Relaxed structures from a DFT study of the aqueous equilibrium [Co(H2O)6]²⁺ + C3H6NO3⁻ ⇌ [Co(C3H6NO3)(H2O)4]⁺ + 2 H2O; ligand, in any protonation state: L-serinate

They can include metastable forms and fragments. Learned potentials proposed many of the starting structures.

A dissolved species (3 C, 1 Co, 14 H, 1 N and 7 O atoms, charge +1, quartet), relaxed in B3LYP-D4 in a continuum of water:
26
pbc="F F F"
Co 0.669 -0.867 0.26
N -0.757 0.536 0.995
C -1.775 0.841 -0.035
C -1.605 2.237 -0.626
O -0.388 2.306 -1.376
C -1.775 -0.228 -1.154
O -0.81 -1.063 -1.171
O -2.709 -0.212 -1.977
H -1.206 0.098 1.802
H -0.329 1.396 1.347
H -2.781 0.824 0.412
H -1.591 2.976 0.192
H -2.463 2.454 -1.281
O -0.216 -2.506 1.346
O 1.673 0.683 -0.819
O 2.007 -2.305 -0.624
O 2.056 -0.676 1.878
H 2.733 -1.37 1.938
H 2.682 -1.909 -1.198
H 1.015 1.395 -1.025
H -1.043 -2.825 0.949
H -0.245 3.216 -1.677
H 2.406 1.11 -0.352
H 2.543 0.163 1.916
H 1.57 -2.979 -1.17
H 0.34 -3.294 1.452

A dissolved species (3 C, 1 Co, 12 H, 1 N and 6 O atoms, charge +1, quartet), relaxed in B3LYP-D4 in a continuum of water:
23
pbc="F F F"
Co -0.51 0.377 -0.452
N 1.58 0.169 -0.085
C 1.574 -1.205 0.45
C 0.81 -1.177 1.774
O -0.486 -0.612 1.498
C 0.829 -2.11 -0.558
O -0.115 -1.536 -1.208
O 1.141 -3.307 -0.655
H 2.144 0.225 -0.936
H 1.994 0.817 0.589
H 2.582 -1.609 0.628
H 0.702 -2.192 2.186
H 1.345 -0.543 2.498
O -0.479 1.228 -2.403
O -0.817 2.282 0.416
O -2.622 0.122 -0.627
H -0.846 -0.172 2.282
H 0.368 1.163 -2.874
H -0.743 2.16 -2.469
H -0.634 2.352 1.367
H -1.687 2.695 0.285
H -3.168 0.781 -0.17
H -2.961 0.091 -1.537

A dissolved species (3 C, 1 Co, 16 H, 1 N and 8 O atoms, charge +1, quartet), relaxed in B3LYP-D4 in a continuum of water:
29
pbc="F F F"
Co 0.318 0.168 1.161
N 0.953 -0.206 -0.857
C 0.106 -0.12 -2.065
C -1.143 -0.997 -1.926
O -0.758 -2.28 -1.415
C -0.326 1.328 -2.388
O -0.279 2.198 -1.461
O -0.731 1.539 -3.551
H 1.776 0.384 -1.003
H 1.326 -1.159 -0.812
H 0.681 -0.481 -2.933
H -1.614 -1.105 -2.913
H -1.87 -0.534 -1.241
O -1.505 1.187 0.756
O 2.197 -0.517 1.925
O -0.652 -1.721 1.264
O -0.143 0.396 3.249
O 1.238 2.099 0.832
H 0.505 0.901 3.766
H 2.198 -1.408 2.309
H -0.246 -2.389 1.838
H 0.806 2.344 -0.023
H -2.305 0.65 0.647
H 2.961 -0.491 1.327
H -0.7 -2.119 0.359
H -1.451 -2.924 -1.625
H -1.343 1.641 -0.104
H 0.998 2.795 1.464
H -0.998 0.823 3.422

A dissolved species (3 C, 1 Co, 14 H, 1 N and 7 O atoms, charge +1, quartet), relaxed in B3LYP-D4 in a continuum of water:
26
pbc="F F F"
Co 0.531 0.878 -0.458
N -1.087 -0.497 -0.655
C -1.637 -0.856 0.672
C -1.27 -2.277 1.088
O 0.141 -2.372 1.313
C -1.196 0.159 1.753
O -0.288 1 1.436
O -1.743 0.098 2.869
H -0.841 -1.336 -1.185
H -1.805 -0.02 -1.205
H -2.737 -0.825 0.646
H -1.814 -2.53 2.01
H -1.577 -2.977 0.294
O -0.681 2.568 -1.036
O 1.851 -0.707 0.099
O 2.12 2.287 -0.099
O 1.179 0.77 -2.492
H 0.378 -3.292 1.502
H -0.195 3.354 -1.332
H -1.258 2.877 -0.319
H 2.352 -1.108 -0.629
H 1.313 -1.434 0.505
H 1.921 2.956 0.576
H 2.956 1.882 0.182
H 1.593 -0.066 -2.76
H 1.793 1.466 -2.775

A dissolved species with 12 outer waters (3 C, 1 Co, 38 H, 1 N and 19 O atoms, charge +1, quartet), relaxed in B3LYP-D4 in a continuum of water:
62
pbc="F F F"
Co 0.182 -0.48 0.855
N -1.058 0.935 1.881
C -2.226 1.337 1.07
C -2.111 2.782 0.573
O -0.954 2.999 -0.236
C -2.464 0.366 -0.098
O -1.568 -0.521 -0.334
O -3.511 0.488 -0.76
H -1.373 0.46 2.728
H -0.538 1.755 2.198
H -3.143 1.303 1.68
H -2.048 3.442 1.452
H -3.017 3.042 0.009
O -0.473 -2.038 2.1
O 0.983 1.132 -0.361
O 1.277 -1.854 -0.409
O 1.869 -0.254 2.157
H 2.518 -0.981 2.039
H 1.544 -1.428 -1.256
H 0.289 1.839 -0.387
H -1.437 -2.261 2.096
H -1.224 3.17 -1.183
H 1.742 1.534 0.134
H 2.34 0.592 1.978
H 0.788 -2.685 -0.643
H 0.016 -2.898 2.052
O 5.331 2.941 0.53
H 5.485 2.791 -0.416
H 6.02 2.421 0.973
O -0.898 -0.92 -3.081
H 0.049 -0.672 -3.106
H -1.128 -0.848 -2.131
O -2.564 -3.039 -0.683
H -3.199 -3.118 -1.411
H -2.256 -2.1 -0.692
O 0.962 4.254 1.331
H 1.243 5.107 0.967
H 0.299 3.905 0.691
O -2.84 1.034 -3.427
H -3.225 0.823 -2.548
H -2.1 0.386 -3.49
O -3.133 -2.634 1.982
H -3.373 -3.431 2.479
H -3.113 -2.911 1.038
O 2.793 2.204 1.335
H 3.694 2.478 1.042
H 2.247 3.024 1.408
O 3.136 -2.612 1.423
H 4.051 -2.777 1.149
H 2.638 -2.382 0.602
O -1.719 3.41 -2.741
H -0.966 3.583 -3.327
H -2.106 2.55 -3.058
O 0.936 -4.37 1.818
H 0.637 -4.47 0.888
H 1.815 -3.944 1.748
O 1.758 -0.22 -2.564
H 1.57 0.464 -1.876
H 2.599 0.02 -2.98
O -0.085 -4.161 -0.791
H 0.068 -4.692 -1.587
H -1.031 -3.87 -0.828

A dissolved species with 12 outer waters (3 C, 1 Co, 36 H, 1 N and 18 O atoms, charge +1, quartet), relaxed in B3LYP-D4 in a continuum of water:
59
pbc="F F F"
Co 0.19 0.391 0.272
N 2.305 0.676 0.363
C 2.68 -0.588 1.021
C 2.053 -0.558 2.423
O 0.65 -0.305 2.302
C 2.061 -1.752 0.235
O 0.92 -1.507 -0.294
O 2.639 -2.854 0.189
H 2.716 0.734 -0.571
H 2.667 1.481 0.893
H 3.767 -0.735 1.105
H 2.227 -1.507 2.95
H 2.511 0.259 3.001
O -0.147 1.026 -1.707
O -0.45 2.307 1.02
O -1.882 -0.166 0.357
H 0.137 -1.14 2.531
H 0.12 0.421 -2.444
H 0.166 1.928 -1.957
H -0.512 2.31 1.989
H -1.373 2.474 0.679
H -2.399 0.595 0.009
H -2.135 -0.969 -0.172
O -0.743 -2.415 2.99
H -0.868 -3.068 2.255
H -1.606 -1.944 3.053
O 0.56 -0.643 -3.752
H 0.003 -0.504 -4.534
H 0.304 -1.53 -3.407
O 0.997 -4.914 -0.544
H 1.432 -5.746 -0.304
H 1.641 -4.199 -0.304
O 0.51 3.616 -2.29
H 0.878 3.98 -1.446
H 1.126 3.868 -2.993
O -0.168 -2.854 -2.295
H 0.282 -2.413 -1.522
H 0.122 -3.779 -2.23
O -2.834 2.381 -0.177
H -2.687 2.898 -1.015
H -3.624 2.756 0.239
O -1.239 -4.189 0.959
H -1.761 -3.649 0.329
H -0.451 -4.48 0.444
O 1.267 4.293 0.238
H 0.961 5.165 0.533
H 0.602 3.648 0.581
O -2.248 3.82 -2.391
H -1.263 3.795 -2.436
H -2.548 3.407 -3.216
O 3.424 3.221 1.635
H 3.226 3.305 2.58
H 2.69 3.695 1.181
O -2.461 -2.456 -0.921
H -1.737 -2.636 -1.574
H -3.298 -2.583 -1.393
O -2.945 -0.74 2.858
H -3.819 -1.136 2.719
H -2.632 -0.489 1.957
